Relaxed surfaces of Na2Mg5Al18O32F2 (R-3m)

Miller indices refer to the conventional cell with roughly a = 5.7 Å, c = 66.5 Å. A slab's termination, or an adsorbate's site, needn't be the most stable one. Unless it was free, the lattice is the bulk crystal's, which may come from another functional.

A (11-20) slab (72 Al, 8 F, 20 Mg, 8 Na and 128 O atoms), relaxed in r2SCAN:
236
Lattice="9.8368 0 0 3.2789 22.18 0 0 0 26.4892" pbc="T T F"
O 5.324 7.139 7.635
O 7.791 15.041 7.635
O 7.652 2.078 7.7
O 5.464 20.102 7.7
O 4.339 1.378 7.759
O 8.781 7.345 7.794
O 4.335 14.835 7.794
O 8.777 20.802 7.759
Al 7.101 6.878 7.911
Al 6.015 15.302 7.911
Al 5.897 2.187 8.01
Al 7.219 19.993 8.01
O 7 5.154 8.126
O 6.116 17.026 8.126
F 4.941 10.059 8.479
F 8.175 12.121 8.479
Mg 8.247 3.821 8.664
Na 8.293 9.854 8.715
Na 4.823 12.326 8.715
Mg 4.869 18.359 8.664
O 10.173 3.492 8.812
Mg 5.035 5.372 8.805
Mg 8.081 16.808 8.805
O 2.943 18.688 8.812
Al 8.009 0.747 8.945
Al 5.085 8.386 8.855
Al 8.03 13.794 8.855
Al 5.107 21.433 8.945
O 1.82 1.049 8.994
O 3.028 5.667 9.023
O 1.623 8.123 8.994
O 11.493 14.057 8.994
O 10.087 16.513 9.023
O 11.296 21.131 8.994
Mg 4.918 0 9.118
Al 3.383 2.122 9.109
O 4.995 3.304 9.125
Al 9.923 7.404 9.097
Al 3.193 14.776 9.097
O 8.12 18.876 9.125
Al 9.733 20.058 9.109
Al 1.604 4.682 9.197
Al 11.512 17.498 9.197
O 6.797 8.163 9.277
O 6.319 14.017 9.277
O 6.382 1.13 9.461
O 6.734 21.05 9.461
O 10.43 5.877 9.991
O 2.686 16.303 9.991
Al 0.829 2.262 10.109
O 2.42 3.312 10.11
Al 2.552 7.158 10.147
Al 10.564 15.022 10.147
O 10.696 18.868 10.11
Al 12.286 19.918 10.109
O 9.079 1.292 10.276
O 4.145 8.045 10.305
O 8.971 14.135 10.305
O 4.037 20.888 10.276
O 8.984 8.106 10.5
O 4.132 14.074 10.5
O 4.148 1.297 10.571
Al 5.745 2.371 10.634
O 7.323 3.407 10.603
O 5.833 5.95 10.607
O 7.283 16.23 10.607
O 5.793 18.774 10.603
Al 7.371 19.809 10.634
O 8.968 20.883 10.571
Al 7.333 7.323 10.749
Al 5.783 14.857 10.749
Mg 0 0 11.697
O 9.915 3.261 11.686
Mg 3.349 4.159 11.731
Mg 9.792 5.276 11.745
O 3.251 6.085 11.729
O 1.658 7.993 11.701
Na 3.214 9.723 11.719
Na 9.902 12.457 11.719
O 11.458 14.187 11.701
O 9.865 16.095 11.729
Mg 3.324 16.904 11.745
Mg 9.767 18.021 11.731
O 3.201 18.919 11.686
O 1.612 1.235 11.76
Al 8.254 2.414 11.833
Al 6.576 4.756 11.838
O 8 5.942 11.849
Al 4.891 7.062 11.826
Al 8.225 15.118 11.826
O 5.115 16.238 11.849
Al 6.54 17.424 11.838
Al 4.862 19.766 11.833
O 11.504 20.945 11.76
Al 3.273 0.613 11.947
Al 9.877 8.605 11.944
Al 3.239 13.575 11.944
Al 9.843 21.567 11.947
O 6.595 1.218 12.01
O 5.154 3.439 11.967
F 9.932 10.316 11.959
F 3.184 11.864 11.959
O 7.961 18.741 11.967
O 6.52 20.962 12.01
O 6.459 8.053 12.074
O 6.656 14.127 12.074
O 9.074 1.27 13.105
Al 0.917 2.381 13.097
O 7.375 3.442 13.147
Al 2.391 7.054 13.093
Al 10.725 15.126 13.093
O 5.74 18.738 13.147
Al 12.198 19.799 13.097
O 4.042 20.91 13.105
O 5.815 5.833 13.162
O 4.027 8.042 13.161
O 9.089 14.138 13.161
O 7.301 16.347 13.162
O 2.457 3.442 13.342
O 0.897 5.833 13.327
O 8.945 8.042 13.329
O 4.171 14.138 13.329
O 12.219 16.347 13.327
O 10.659 18.738 13.342
O 4.156 1.27 13.385
Al 5.836 2.381 13.392
Al 7.309 7.054 13.396
Al 5.807 15.126 13.396
Al 7.28 19.799 13.392
O 8.96 20.91 13.385
O 1.541 8.053 14.416
O 11.575 14.127 14.416
Al 8.191 0.613 14.543
O 1.677 1.218 14.479
O 10.073 3.439 14.522
Al 4.959 8.605 14.545
F 5.013 10.316 14.53
F 8.102 11.864 14.53
Al 8.157 13.575 14.545
O 3.043 18.741 14.522
O 11.439 20.962 14.479
Al 4.925 21.567 14.543
O 3.082 5.942 14.64
O 10.034 16.238 14.64
O 6.53 1.235 14.73
Al 3.335 2.414 14.656
Al 1.657 4.756 14.651
Mg 4.874 5.276 14.744
Al 9.809 7.062 14.663
Al 3.306 15.118 14.663
Mg 8.242 16.904 14.744
Al 11.458 17.424 14.651
Al 9.78 19.766 14.656
O 6.585 20.945 14.73
Mg 4.918 0 14.792
O 4.997 3.261 14.804
Mg 8.267 4.159 14.759
O 8.169 6.085 14.76
O 6.576 7.993 14.788
Na 8.132 9.723 14.77
Na 4.983 12.457 14.77
O 6.539 14.187 14.788
O 4.947 16.095 14.76
Mg 4.848 18.021 14.759
O 8.119 18.919 14.804
Al 2.414 7.323 15.74
Al 10.701 14.857 15.74
O 9.066 1.297 15.918
Al 0.826 2.371 15.855
O 2.404 3.407 15.886
O 0.915 5.95 15.882
O 12.201 16.23 15.882
O 10.711 18.774 15.886
Al 12.289 19.809 15.855
O 4.049 20.883 15.918
O 4.066 8.106 15.989
O 9.05 14.074 15.989
O 4.161 1.292 16.214
O 9.063 8.045 16.184
O 4.052 14.135 16.184
O 8.955 20.888 16.214
Al 7.47 7.158 16.342
Al 5.645 15.022 16.342
Al 5.748 2.262 16.38
O 7.338 3.312 16.38
O 5.778 18.868 16.38
Al 7.368 19.918 16.38
O 5.511 5.877 16.498
O 7.604 16.303 16.498
O 1.463 1.13 17.028
O 11.652 21.05 17.028
O 1.878 8.163 17.213
O 11.237 14.017 17.213
Al 6.522 4.682 17.292
Al 6.593 17.498 17.292
Mg 0 0 17.371
Al 8.301 2.122 17.381
O 9.914 3.304 17.364
Al 5.005 7.404 17.392
Al 8.111 14.776 17.392
O 3.202 18.876 17.364
Al 4.815 20.058 17.381
Al 3.09 0.747 17.544
O 6.739 1.049 17.495
O 7.947 5.667 17.466
O 6.542 8.123 17.495
O 6.574 14.057 17.495
O 5.169 16.513 17.466
O 6.377 21.131 17.495
Al 10.026 21.433 17.544
Al 10.004 8.386 17.634
Al 3.112 13.794 17.634
O 5.255 3.492 17.677
Mg 9.953 5.372 17.684
Mg 3.162 16.808 17.684
O 7.861 18.688 17.677
Mg 3.329 3.821 17.826
Na 3.374 9.854 17.774
Na 9.741 12.326 17.774
Mg 9.787 18.359 17.826
F 9.859 10.059 18.01
F 3.257 12.121 18.01
O 2.081 5.154 18.363
O 11.035 17.026 18.363
Al 0.978 2.187 18.479
Al 12.137 19.993 18.479
Al 2.182 6.878 18.579
Al 10.933 15.302 18.579
O 9.257 1.378 18.73
O 3.862 7.345 18.695
O 9.253 14.835 18.695
O 3.858 20.802 18.73
O 2.733 2.078 18.789
O 10.382 20.102 18.789
O 10.243 7.139 18.855
O 2.873 15.041 18.855
